Relaxed point defects in NaTe12Ga3Mg6Li2 (P1)

Each is one defect in a periodic cell, named by the atoms that it adds and removes. Nearby atoms may have rearranged, and its site needn't be the most stable one. Unless it was free, the lattice is the bulk crystal's, which may come from another functional.

One Te vacancy (Ga9Li6Mg18Na3Te35, charge +2), loosely relaxed in r2SCAN+rVV10:
71
Lattice="-0.0427 -13.2042 0.082 -11.4828 6.5652 -0.0212 3.8392 -6.4973 -14.986" pbc="T T T"
Na 1.327 -10.78 -14.858
Na -3.08 -3.772 -14.788
Na -6.19 -10.787 -14.737
Te -3.768 -6.453 -13.282
Te -0.068 -4.318 -13.269
Te 0.118 -13.123 -13.122
Te -7.507 0.087 -13.125
Te -7.734 -4.389 -12.839
Te -0.001 -8.617 -12.75
Te -3.865 -11.005 -12.62
Te -7.72 -8.585 -12.611
Te -3.927 -2.02 -12.469
Ga -1.386 -6.38 -12.192
Mg 2.462 -17.586 -11.888
Mg -1.169 -15.217 -11.788
Ga 2.377 -12.96 -11.816
Mg -1.135 -11.063 -11.78
Mg -4.99 -8.494 -11.848
Mg -5.151 -4.523 -11.758
Ga -5.333 -13.037 -11.686
Mg 2.706 -8.577 -11.75
Mg -0.042 -8.475 -9.778
Mg -3.89 -10.816 -9.599
Mg -7.582 -8.598 -9.599
Te -1.533 -6.183 -9.6
Mg -3.733 -2.013 -9.498
Te 2.282 -12.937 -9.172
Te -8.773 2.216 -9.236
Te -1.094 -14.849 -9.066
Te -4.902 -8.322 -9.106
Te -5.409 0.177 -9.128
Te -1.199 -10.847 -9.023
Te -4.973 -4.41 -9.004
Te -8.913 -1.726 -9.032
Mg -7.672 -4.12 -8.738
Mg 0.037 -4.105 -8.685
Mg 0.564 -11.209 -6.857
Li -1.54 -6.793 -6.665
Li -5.066 -8.959 -6.473
Li -1.377 -2.417 -6.444
Mg -8.838 1.878 -6.4
Li -4.787 -0.019 -6.303
Li -9.36 -7.173 -6.161
Mg -5.334 -4.642 -6.225
Li -9.123 -2.037 -6.199
Te -0.045 -4.682 -5.877
Te -8.115 -4.644 -5.815
Te -7.564 -9.027 -5.596
Te -0.3 -8.933 -5.566
Te -3.907 -2.396 -5.544
Te -7.333 -0.194 -5.471
Te -0.52 -13.283 -5.442
Te -3.934 -6.828 -5.429
Mg -0.132 -4.46 -3.136
Ga -7.664 -8.953 -3.035
Ga -0.032 -8.836 -3.03
Mg -7.769 -4.478 -3.042
Ga -3.842 -2.29 -2.98
Ga -0.033 -13.239 -2.934
Ga -3.822 -6.659 -2.89
Ga -7.578 -0.049 -2.932
Te -8.888 2.129 -2.054
Te -9.03 -6.846 -1.959
Te -9.045 -2.147 -1.954
Te -1.352 -6.764 -1.869
Te -5.048 -4.469 -1.904
Te -1.36 -2.148 -1.942
Te -5.282 -8.707 -1.765
Te -0.975 -11.013 -1.701
Te -5.22 -0.347 -1.683
Mg -3.789 -11.115 -1.303

One Te vacancy (Ga9Li6Mg18Na3Te35, charge -2), relaxed in r2SCAN+rVV10:
71
Lattice="-0.0427 -13.2042 0.082 -11.4828 6.5652 -0.0212 3.8392 -6.4973 -14.986" pbc="T T T"
Na -6.532 -10.814 -14.857
Na 1.165 -10.641 -14.938
Te 0.099 -13.179 -13.123
Te -3.668 -6.61 -13.131
Te -7.73 -4.49 -13.069
Te -7.495 0.019 -13.104
Te 0.005 -4.484 -12.986
Te -3.828 -2.098 -13.004
Te -3.897 -11.086 -12.941
Te -7.721 -8.752 -12.557
Te -0.029 -8.698 -12.592
Mg -5.083 -4.417 -12.057
Mg -1.269 -15.35 -11.859
Ga -5.127 -13.195 -11.923
Ga 2.432 -13.036 -11.93
Ga -1.361 -6.438 -11.897
Mg -1.327 -11.144 -11.848
Mg -4.941 -8.742 -11.816
Mg 2.755 -8.722 -11.839
Mg 2.512 -17.762 -11.652
Mg -7.574 -8.691 -9.573
Mg 0.095 -8.681 -9.609
Te -5.2 0.015 -9.397
Te 2.311 -13.034 -9.317
Te -1.449 -6.43 -9.283
Te -5.004 -4.534 -9.296
Te -1.044 -15.064 -9.152
Te -1.143 -11.062 -9.085
Te -4.891 -8.445 -9.086
Te -8.728 -1.818 -9.135
Te -8.656 2.11 -8.997
Mg -3.667 -2.194 -8.712
Mg -3.859 -10.929 -8.596
Mg -7.663 -4.271 -8.63
Mg 0.116 -4.253 -8.555
Li -5.399 -0.425 -6.453
Li -5.321 -9.044 -6.43
Li -9.054 -6.768 -6.434
Li -1.396 -6.775 -6.361
Mg -5.001 -4.795 -6.449
Li -1.197 -2.264 -6.434
Mg -1.294 -11.149 -6.268
Li -8.879 -2.22 -6.342
Mg -8.795 1.865 -6.044
Te -3.757 -2.473 -5.87
Te -7.655 -4.601 -5.794
Te -4.009 -11.362 -5.747
Te -0.043 -4.582 -5.724
Te -7.771 -8.871 -5.467
Te 0.015 -8.86 -5.515
Te -0.011 -13.344 -5.429
Te -3.836 -7.052 -5.287
Te -7.598 -0.301 -5.047
Mg -3.505 -9.643 -3.697
Ga -4.314 -1.532 -3.174
Mg -7.785 -4.279 -3.014
Mg -0.117 -4.132 -2.969
Ga -0.128 -13.12 -2.874
Ga -7.859 -8.733 -2.88
Ga 0.014 -8.746 -2.914
Ga -3.933 -6.433 -2.744
Ga -7.148 -0.013 -2.349
Te -1.412 -10.828 -1.994
Te -5.081 -4.206 -2.012
Te -1.53 -1.898 -1.974
Te -1.378 -6.578 -1.859
Te -9.104 -6.542 -1.89
Te -5.328 -8.609 -1.793
Te -9.015 2.449 -1.835
Te -9.154 -2.144 -1.72
Na -6.333 2.087 -0.14

One Te vacancy (Ga9Li6Mg18Na3Te35, charge -1, atomic moments summing to 0.6 μB), relaxed in r2SCAN+rVV10:
71
Lattice="-0.0427 -13.2042 0.082 -11.4828 6.5652 -0.0212 3.8392 -6.4973 -14.986" pbc="T T T"
Na 1.196 -10.644 -14.867
Na -6.486 -10.779 -14.834
Te 0.106 -13.184 -13.104
Te -3.65 -6.602 -13.144
Te -7.493 0.012 -13.127
Te -3.878 -11.092 -12.957
Te -7.692 -4.485 -13.039
Te -0.004 -4.456 -12.968
Te -3.828 -2.113 -12.953
Te -7.696 -8.74 -12.58
Te -0.012 -8.695 -12.58
Mg -5.06 -4.439 -11.985
Ga -5.134 -13.185 -11.941
Ga 2.446 -13.033 -11.93
Ga -1.346 -6.438 -11.899
Mg -1.267 -15.329 -11.8
Mg -1.316 -11.142 -11.833
Mg -4.916 -8.746 -11.823
Mg 2.772 -8.718 -11.819
Mg 2.519 -17.744 -11.709
Mg -7.571 -8.687 -9.6
Mg 0.11 -8.665 -9.602
Te -5.242 0.066 -9.411
Te 2.307 -13.036 -9.316
Te -1.454 -6.427 -9.285
Te -4.974 -4.527 -9.209
Te -1.088 -15.014 -9.084
Te -1.144 -11.037 -9.068
Te -4.896 -8.43 -9.094
Te -8.712 -1.824 -9.113
Te -8.71 2.13 -9.05
Mg -3.717 -2.135 -8.705
Mg -3.862 -10.907 -8.591
Mg -7.653 -4.286 -8.62
Mg 0.063 -4.223 -8.574
Li -9.057 -6.789 -6.463
Li -5.434 -0.338 -6.544
Li -5.261 -8.996 -6.435
Li -1.416 -6.736 -6.413
Mg -5.038 -4.74 -6.374
Li -9.047 -2.371 -6.39
Li -1.292 -2.232 -6.37
Mg -1.32 -11.215 -6.272
Mg -8.88 2.002 -6.172
Te -7.699 -4.617 -5.754
Te -3.863 -2.373 -5.76
Te -4.031 -11.341 -5.726
Te -0.103 -4.539 -5.711
Te -0.112 -8.867 -5.501
Te -7.712 -8.847 -5.475
Te 0.01 -13.366 -5.398
Te -3.825 -6.985 -5.263
Te -7.764 -0.299 -5.347
Mg -3.382 -9.612 -3.724
Ga -4.321 -1.652 -3.052
Mg -7.762 -4.4 -2.982
Mg -0.087 -4.211 -2.956
Ga -0.093 -13.143 -2.851
Ga -7.743 -8.77 -2.899
Ga 0.029 -8.755 -2.916
Ga -7.325 -0.082 -2.773
Ga -3.883 -6.432 -2.716
Te -1.527 -1.939 -1.966
Te -1.329 -10.85 -1.937
Te -5.078 -4.238 -1.926
Te -8.846 2.291 -1.909
Te -5.242 -8.631 -1.795
Te -9.082 -6.658 -1.825
Te -1.337 -6.612 -1.811
Te -9.07 -2.127 -1.809
Na -6.301 2.178 -0.039

One Li vacancy (Ga9Li5Mg18Na3Te36, charge -1), loosely relaxed in r2SCAN+rVV10:
71
Lattice="-0.0427 -13.2042 0.082 -11.4828 6.5652 -0.0212 3.8392 -6.4973 -14.986" pbc="T T T"
Na -2.581 -4.159 -14.861
Na -6.441 -10.734 -14.811
Na 1.225 -10.715 -14.815
Te -7.527 0.033 -13.178
Te 0.099 -13.146 -13.08
Te -3.718 -6.57 -13.111
Te -3.907 -11.067 -12.953
Te -7.706 -4.459 -12.988
Te -0.039 -4.434 -12.996
Te -3.864 -2.096 -12.657
Te -7.706 -8.702 -12.587
Te -0.057 -8.688 -12.611
Ga 2.437 -13.015 -11.883
Ga -1.378 -6.428 -11.92
Mg 2.489 -17.71 -11.776
Mg -1.156 -15.299 -11.763
Ga -5.256 -13.042 -11.819
Mg -1.353 -11.116 -11.792
Mg -4.929 -8.728 -11.774
Mg 2.721 -8.67 -11.821
Mg -5.134 -4.513 -11.841
Mg -7.611 -8.69 -9.575
Mg 0.027 -8.691 -9.607
Mg -3.79 -2.087 -9.618
Te 2.269 -13.032 -9.281
Te -1.541 -6.444 -9.316
Te -5.418 0.093 -9.336
Te -1.161 -15 -9.052
Te -4.95 -8.465 -9.062
Te -5.002 -4.494 -9.091
Te -8.8 -1.831 -9.131
Te -8.821 2.138 -9.13
Te -1.219 -11.056 -9.044
Mg -7.7 -4.264 -8.593
Mg -0.034 -4.235 -8.621
Mg -3.935 -10.95 -8.506
Li -9.033 -6.704 -6.387
Li -1.356 -6.715 -6.395
Li -1.416 -2.226 -6.363
Li -5.116 -8.921 -6.286
Li -8.865 -2.117 -6.33
Mg -8.879 2.019 -6.272
Mg -1.326 -11.054 -6.18
Mg -5.03 -4.434 -6.232
Te -3.97 -11.247 -5.693
Te -7.73 -4.489 -5.722
Te -0.08 -4.478 -5.734
Te -7.682 -8.817 -5.575
Te 0.06 -8.786 -5.564
Te -3.946 -2.043 -5.635
Te -7.374 -0.083 -5.569
Te -0.026 -13.337 -5.46
Te -3.836 -6.748 -5.478
Ga -3.828 -2.172 -3.115
Ga -7.569 0.019 -3.06
Mg -3.935 -11.021 -2.996
Ga -7.679 -8.803 -3.02
Ga 0.013 -8.783 -3.008
Mg -7.722 -4.402 -2.986
Mg -0.052 -4.382 -2.993
Ga 0.01 -13.175 -2.926
Ga -3.8 -6.582 -2.941
Te -8.792 2.219 -1.986
Te -1.18 -10.954 -1.906
Te -5.226 -8.679 -1.877
Te -4.976 -4.356 -1.94
Te -9.02 -2.064 -1.912
Te -1.381 -2.058 -1.933
Te -9.018 -6.733 -1.847
Te -1.344 -6.713 -1.845
Te -5.159 -0.126 -1.839

One Mg vacancy (Ga9Li6Mg17Na3Te36, charge -2), relaxed in r2SCAN+rVV10:
71
Lattice="-0.0427 -13.2042 0.082 -11.4828 6.5652 -0.0212 3.8392 -6.4973 -14.986" pbc="T T T"
Na -6.441 -10.785 -14.895
Na 1.24 -10.752 -14.891
Te -7.513 0.011 -13.182
Te 0.097 -13.134 -13.084
Te -3.694 -6.548 -13.144
Te -3.876 -11.071 -13.032
Te -7.708 -4.464 -12.996
Te -0.012 -4.455 -12.99
Te -3.849 -2.114 -12.705
Te -7.712 -8.703 -12.626
Te -0.053 -8.701 -12.611
Ga -5.206 -13.052 -11.914
Ga 2.433 -13.02 -11.891
Mg -4.923 -8.735 -11.853
Ga -1.37 -6.439 -11.922
Mg -5.131 -4.526 -11.869
Mg 2.52 -17.708 -11.793
Mg -1.138 -15.309 -11.805
Mg -1.362 -11.118 -11.768
Mg 2.717 -8.683 -11.83
Mg -3.776 -2.083 -9.684
Mg -7.584 -8.685 -9.613
Mg 0.036 -8.715 -9.598
Te -5.341 0.148 -9.403
Te 2.283 -13.04 -9.283
Te -1.528 -6.461 -9.315
Te -4.928 -8.441 -9.151
Te -1.154 -15.023 -9.086
Te -4.998 -4.468 -9.111
Te -8.782 -1.829 -9.137
Te -8.8 2.146 -9.138
Te -1.217 -11.065 -9.028
Mg -7.696 -4.27 -8.587
Mg -0.022 -4.256 -8.621
Mg -3.922 -10.885 -8.35
Li -5.186 -8.798 -6.358
Li -9.091 -6.677 -6.38
Li -1.35 -6.718 -6.36
Li -9.016 -2.235 -6.387
Li -1.286 -2.182 -6.389
Li -5.162 -0.043 -6.42
Mg -8.847 2.089 -6.272
Mg -5.053 -4.466 -6.247
Mg -1.435 -11.063 -6.113
Te -0.056 -4.473 -5.752
Te -7.735 -4.486 -5.719
Te -4.052 -11.038 -5.59
Te -7.71 -8.758 -5.553
Te -3.804 -2.157 -5.596
Te -0.017 -8.816 -5.499
Te -3.822 -6.727 -5.469
Te -7.634 -0.187 -5.488
Te -0.046 -13.279 -5.393
Ga -7.599 -8.756 -2.977
Mg -0.045 -4.389 -2.985
Ga -3.864 -2.141 -3.021
Ga -0.036 -8.872 -2.923
Ga -3.867 -6.632 -2.91
Mg -7.732 -4.388 -2.947
Ga -7.541 -0.028 -2.935
Ga -0.015 -13.072 -2.843
Te -4.987 -4.364 -1.958
Te -8.769 2.233 -1.992
Te -1.366 -6.708 -1.866
Te -9.055 -2.066 -1.884
Te -1.372 -2.058 -1.927
Te -1.215 -10.959 -1.81
Te -5.264 -8.585 -1.811
Te -9.03 -6.726 -1.848
Te -5.211 -0.254 -1.782
Na -6.219 2.269 -0.078

One Mg vacancy (Ga9Li6Mg17Na3Te36, charge -1, atomic moments summing to 0.6 μB), relaxed in r2SCAN+rVV10:
71
Lattice="-0.0427 -13.2042 0.082 -11.4828 6.5652 -0.0212 3.8392 -6.4973 -14.986" pbc="T T T"
Na -6.448 -10.773 -14.858
Na 1.22 -10.735 -14.877
Te -7.502 0.011 -13.165
Te 0.094 -13.128 -13.086
Te -3.68 -6.541 -13.146
Te -3.881 -11.071 -12.993
Te -7.711 -4.466 -13.012
Te 0.001 -4.464 -12.993
Te -3.843 -2.106 -12.698
Te -7.709 -8.703 -12.614
Te -0.055 -8.715 -12.597
Ga -5.207 -13.056 -11.888
Ga 2.433 -13.018 -11.902
Mg -4.922 -8.713 -11.865
Ga -1.359 -6.444 -11.923
Mg -5.135 -4.515 -11.899
Mg 2.521 -17.714 -11.782
Mg -1.121 -15.316 -11.82
Mg -1.364 -11.128 -11.751
Mg 2.72 -8.689 -11.837
Mg -3.732 -2.134 -9.699
Mg -7.576 -8.711 -9.624
Mg 0.061 -8.736 -9.599
Te -5.315 0.09 -9.363
Te 2.296 -13.061 -9.29
Te -1.504 -6.481 -9.312
Te -1.115 -15.041 -9.1
Te -4.904 -8.469 -9.14
Te -4.972 -4.526 -9.128
Te -8.754 -1.851 -9.138
Te -8.762 2.106 -9.119
Te -1.197 -11.089 -8.992
Mg -7.674 -4.3 -8.604
Mg 0.007 -4.276 -8.625
Mg -3.906 -10.927 -8.347
Li -5.278 -0.001 -6.454
Li -5.252 -8.752 -6.429
Li -9.115 -6.651 -6.416
Li -1.36 -6.674 -6.4
Li -9.028 -2.243 -6.411
Li -1.307 -2.137 -6.434
Mg -5.052 -4.422 -6.272
Mg -8.9 2.104 -6.263
Mg -1.414 -10.982 -6.098
Te -7.729 -4.483 -5.723
Te -0.107 -4.424 -5.739
Te -3.823 -2.081 -5.617
Te -4.061 -11.022 -5.531
Te -7.742 -8.753 -5.544
Te -0.014 -8.75 -5.474
Te -3.832 -6.724 -5.496
Te -7.7 -0.177 -5.46
Te -0.07 -13.242 -5.392
Ga -7.62 -8.77 -2.965
Mg -7.736 -4.399 -2.951
Mg -0.039 -4.4 -2.969
Ga -3.85 -2.135 -3.034
Ga -0.03 -8.87 -2.897
Ga -3.84 -6.635 -2.93
Ga -7.565 -0.043 -2.909
Ga -0.019 -13.082 -2.834
Te -4.98 -4.367 -1.99
Te -8.769 2.226 -1.967
Te -5.243 -8.61 -1.863
Te -9.051 -2.084 -1.86
Te -1.371 -2.062 -1.933
Te -1.204 -10.963 -1.803
Te -9.026 -6.735 -1.842
Te -1.368 -6.714 -1.85
Te -5.215 -0.266 -1.784
Na -6.198 2.277 -0.068

One Ga vacancy (Ga8Li6Mg18Na3Te36, charge -3), relaxed in r2SCAN+rVV10:
71
Lattice="-0.0427 -13.2042 0.082 -11.4828 6.5652 -0.0212 3.8392 -6.4973 -14.986" pbc="T T T"
Na -6.431 -11.023 -14.846
Te -3.685 -6.573 -13.195
Te 0.151 -13.083 -13.094
Te -0.021 -4.456 -13.139
Te -7.708 -4.473 -12.962
Te -7.538 0.031 -13.05
Te -3.943 -11.094 -12.828
Te -3.882 -2.028 -12.707
Te -0.071 -8.752 -12.639
Te -7.734 -8.688 -12.587
Mg -1.152 -15.325 -11.989
Ga -1.34 -6.426 -12.024
Mg -5.075 -4.479 -11.983
Mg 2.41 -17.668 -11.784
Ga 2.442 -13.002 -11.807
Mg -1.37 -11.156 -11.761
Mg -4.939 -8.67 -11.834
Mg 2.68 -8.705 -11.835
Ga -5.266 -13.084 -11.697
Mg -3.687 -2.158 -9.744
Mg -7.618 -8.72 -9.623
Mg -0.013 -8.744 -9.642
Te -1.531 -6.472 -9.402
Te -1.049 -15.095 -9.262
Te 2.301 -13.059 -9.191
Te -4.993 -4.519 -9.186
Te -5.327 -0.022 -9.181
Te -4.961 -8.5 -9.097
Te -8.842 -1.868 -9.142
Te -8.722 2.06 -9.125
Te -1.25 -11.103 -8.994
Mg 0.029 -4.322 -8.651
Mg -7.673 -4.262 -8.577
Mg -3.964 -10.957 -8.462
Li -1.427 -1.955 -6.596
Li -5.26 -8.683 -6.322
Li -1.257 -6.647 -6.33
Mg -4.932 -4.301 -6.31
Li -8.943 -1.815 -6.332
Mg -8.978 2.273 -6.316
Mg -1.409 -11.021 -6.112
Li -8.899 -6.427 -6.063
Te -0.242 -4.234 -5.861
Te -7.614 -4.127 -5.736
Te -3.919 -1.868 -5.666
Te -4.099 -10.981 -5.582
Te -3.791 -6.635 -5.557
Li -5.789 0.09 -5.578
Te 0.021 -13.216 -5.505
Te 0.008 -8.819 -5.47
Te -7.73 -8.688 -5.367
Te -8.327 0.217 -4.725
Mg 0.831 -4.956 -3.338
Ga -3.538 -2.072 -3.086
Ga -3.737 -6.597 -2.981
Mg -7.642 -4.211 -2.959
Ga 0.031 -13.249 -2.926
Ga 0.052 -8.93 -2.871
Mg -3.939 -11.014 -2.781
Ga -7.711 -8.771 -2.75
Te -1.048 -2.337 -2.229
Te -4.839 -4.305 -2.066
Te -1.208 -6.701 -1.975
Te -8.942 -6.511 -1.958
Te -1.222 -11.064 -1.885
Te -5.154 -8.585 -1.786
Na -7.464 0.176 -1.769
Te -9.162 -2.319 -1.597
Te -4.526 -0.193 -1.601
Te -8.976 2.737 -1.396
Na -2.443 -4.185 -0.02

One Ga vacancy (Ga8Li6Mg18Na3Te36, charge -2, atomic moments summing to 0.6 μB), loosely relaxed in r2SCAN+rVV10:
71
Lattice="-0.0427 -13.2042 0.082 -11.4828 6.5652 -0.0212 3.8392 -6.4973 -14.986" pbc="T T T"
Na 1.352 -10.676 -14.953
Na -6.499 -10.988 -14.772
Te 0.146 -13.097 -13.119
Te -3.697 -6.605 -13.112
Te 0 -4.495 -13.136
Te -7.55 -0.004 -13.068
Te -7.714 -4.467 -12.956
Te -3.924 -11.137 -12.888
Te -3.905 -2.094 -12.792
Te -0.064 -8.755 -12.615
Te -7.74 -8.715 -12.571
Mg -1.176 -15.349 -12.05
Ga -1.321 -6.436 -11.994
Mg -5.103 -4.501 -11.948
Mg 2.429 -17.706 -11.755
Ga -5.249 -13.126 -11.756
Ga 2.437 -13.017 -11.833
Mg -1.369 -11.171 -11.762
Mg -4.946 -8.754 -11.829
Mg 2.687 -8.703 -11.78
Mg -3.706 -2.174 -9.791
Mg -7.615 -8.73 -9.59
Mg -0.039 -8.748 -9.618
Te -1.552 -6.468 -9.383
Te -1.069 -15.078 -9.326
Te -5.357 -0.052 -9.256
Te 2.292 -13.062 -9.216
Te -5.012 -4.525 -9.175
Te -4.947 -8.525 -9.11
Te -8.876 -1.864 -9.086
Te -8.721 2.046 -9.085
Te -1.263 -11.114 -8.992
Mg 0.021 -4.298 -8.735
Mg -7.691 -4.258 -8.576
Mg -3.989 -11.009 -8.494
Li -1.498 -1.87 -6.672
Li -5.148 -8.711 -6.356
Li -1.206 -6.609 -6.395
Mg -4.947 -4.327 -6.319
Li -8.803 -1.737 -6.257
Mg -9.004 2.345 -6.276
Li -8.964 -6.367 -6.232
Mg -1.4 -10.934 -6.124
Te -0.277 -4.152 -5.934
Te -7.621 -4.126 -5.707
Te -3.995 -1.857 -5.711
Te -4.102 -11.05 -5.617
Te -7.667 -8.579 -5.563
Te -3.732 -6.628 -5.571
Te -0.006 -13.179 -5.529
Te 0.095 -8.753 -5.488
Li -5.626 0.053 -4.518
Te -8.407 0.418 -4.428
Mg 0.431 -4.76 -3.334
Ga -3.532 -2.155 -3.174
Ga 0.048 -13.238 -2.97
Ga -7.593 -8.645 -2.984
Ga -3.705 -6.574 -3.007
Mg -3.845 -10.916 -2.862
Ga 0.08 -8.92 -2.901
Mg -7.646 -4.314 -2.95
Te -1.065 -2.317 -2.202
Te -4.832 -4.31 -2.07
Te -1.191 -11.059 -1.903
Te -5.143 -8.55 -1.854
Te -1.217 -6.719 -1.939
Te -8.951 -6.612 -1.919
Te -4.569 -0.157 -1.84
Te -8.782 2.605 -1.842
Te -9.16 -2.423 -1.602
Na -7.449 -0.036 -1.257

One interstitial Te atom (Ga9Li6Mg18Na3Te37, charge -2), relaxed in r2SCAN+rVV10:
73
Lattice="-0.0427 -13.2042 0.082 -11.4828 6.5652 -0.0212 3.8392 -6.4973 -14.986" pbc="T T T"
Na -6.36 -10.924 -14.914
Na -2.837 -3.934 -14.95
Na 1.375 -10.801 -14.798
Te -3.701 -6.562 -13.138
Te -7.555 0.04 -13.123
Te 0.069 -13.185 -13.046
Te -0.105 -4.44 -13.021
Te -3.927 -11.02 -12.887
Te -7.758 -8.675 -12.895
Te -0.094 -8.682 -12.604
Te -7.876 -4.437 -12.595
Te -3.843 -2.026 -12.552
Mg -5.144 -4.489 -11.951
Mg 2.484 -17.564 -11.876
Mg -5.131 -8.67 -11.869
Ga -1.42 -6.425 -11.89
Ga 2.391 -13.235 -11.809
Ga -5.269 -13.012 -11.829
Mg -1.346 -11.127 -11.797
Mg -1.134 -15.326 -11.694
Mg 2.602 -8.542 -11.734
Mg -0.045 -8.677 -9.604
Mg -3.818 -2.085 -9.597
Te -1.583 -6.431 -9.271
Te -5.433 0.14 -9.305
Te 2.24 -13.149 -9.22
Te -4.935 -8.435 -9.163
Te -8.872 2.134 -9.226
Te -5.078 -4.469 -9.13
Te -8.886 -1.818 -9.052
Te -1.202 -15.047 -8.97
Te -1.195 -11.093 -9.037
Mg -7.793 -4.301 -8.673
Mg -3.906 -10.887 -8.584
Mg -7.596 -8.715 -8.579
Mg -0.037 -4.274 -8.513
Li -4.996 -0.229 -6.454
Li -5.111 -8.833 -6.429
Li -1.409 -6.694 -6.378
Li -9.076 -2.326 -6.374
Mg -8.819 1.854 -6.358
Li -9.177 -6.828 -6.338
Mg -5.137 -4.559 -6.296
Li -1.223 -2.288 -6.304
Mg -1.284 -11.112 -6.19
Te -7.681 -8.933 -5.772
Te -7.824 -4.59 -5.772
Te -3.964 -11.119 -5.698
Te 0.012 -4.562 -5.661
Te -7.484 -0.393 -5.625
Te -0.065 -8.797 -5.477
Te -3.747 -2.351 -5.545
Te -0.1 -13.344 -5.274
Te -3.859 -6.767 -5.35
Ga -6.658 -7.22 -3.777
Ga -7.539 -0.228 -3.063
Mg -7.719 -4.642 -2.962
Ga -3.761 -2.259 -2.972
Mg -3.945 -10.998 -2.931
Ga -0.005 -8.848 -2.906
Ga -3.645 -6.66 -2.759
Mg 0.164 -4.369 -2.813
Ga 0.002 -13.13 -2.719
Te -8.388 2.206 -2.625
Te -8.973 -2.216 -1.927
Te -5.124 -0.212 -1.909
Te -1.286 -10.946 -1.797
Te -5.055 -8.691 -1.819
Te -1.199 -6.702 -1.807
Te -4.928 -4.423 -1.842
Te -1.362 -2.099 -1.85
Te -9.131 -6.736 -1.694
Te -9.937 2.121 -0.264

One interstitial Te atom (Ga9Li6Mg18Na3Te37, charge -1, atomic moments summing to 0.6 μB), relaxed in r2SCAN+rVV10:
73
Lattice="-0.0427 -13.2042 0.082 -11.4828 6.5652 -0.0212 3.8392 -6.4973 -14.986" pbc="T T T"
Na -6.325 -10.942 -14.913
Na -2.842 -4.009 -14.927
Na 1.364 -10.76 -14.767
Te 0.072 -13.183 -13.058
Te -3.694 -6.574 -13.132
Te -7.533 0.038 -13.125
Te -0.088 -4.441 -13.008
Te -3.913 -11.025 -12.893
Te -7.752 -8.695 -12.853
Te -0.069 -8.677 -12.588
Te -7.849 -4.433 -12.604
Te -3.826 -2.031 -12.557
Mg -5.111 -8.678 -11.866
Ga -1.412 -6.427 -11.891
Mg -5.121 -4.491 -11.939
Mg 2.489 -17.589 -11.837
Ga 2.4 -13.223 -11.84
Ga -5.248 -13.017 -11.828
Mg -1.332 -11.121 -11.798
Mg -1.12 -15.324 -11.687
Mg 2.627 -8.543 -11.712
Mg -0.022 -8.682 -9.592
Mg -3.8 -2.076 -9.606
Te -1.549 -6.429 -9.273
Te -5.429 0.137 -9.307
Te 2.238 -13.121 -9.243
Te -4.9 -8.42 -9.156
Te -8.853 2.13 -9.167
Te -5.042 -4.47 -9.114
Te -1.188 -15.032 -8.965
Te -1.192 -11.091 -9.034
Te -8.863 -1.83 -9.021
Mg -7.58 -8.688 -8.721
Mg -7.755 -4.305 -8.677
Mg -3.9 -10.893 -8.595
Mg -0.036 -4.261 -8.51
Li -5.146 -8.869 -6.471
Li -5.014 -0.206 -6.47
Li -9.173 -6.819 -6.427
Li -1.558 -6.725 -6.381
Mg -5.103 -4.483 -6.299
Li -9.093 -2.405 -6.338
Li -1.208 -2.291 -6.308
Mg -8.901 1.756 -6.3
Mg -1.294 -11.095 -6.195
Te -7.741 -8.974 -5.833
Te -3.972 -11.107 -5.684
Te -7.776 -4.655 -5.72
Te -0.071 -4.607 -5.645
Te -7.489 -0.45 -5.604
Te -0.096 -8.766 -5.477
Te -3.721 -2.293 -5.529
Te -0.072 -13.332 -5.328
Te -4.031 -6.775 -5.286
Ga -6.808 -7.507 -3.789
Ga -7.508 -0.207 -3.053
Ga -3.732 -2.215 -2.961
Mg -3.925 -11.006 -2.929
Ga -0.022 -8.823 -2.911
Mg -7.702 -4.44 -2.944
Ga 0.037 -13.144 -2.785
Mg 0.145 -4.385 -2.805
Ga -3.687 -6.604 -2.73
Te -8.386 2.222 -2.652
Te -5.149 -8.657 -1.854
Te -8.986 -6.736 -1.851
Te -9.011 -2.131 -1.868
Te -5.106 -0.185 -1.875
Te -1.234 -10.962 -1.801
Te -1.255 -6.708 -1.778
Te -4.941 -4.37 -1.824
Te -1.323 -2.074 -1.844
Te -9.94 2.136 -0.278
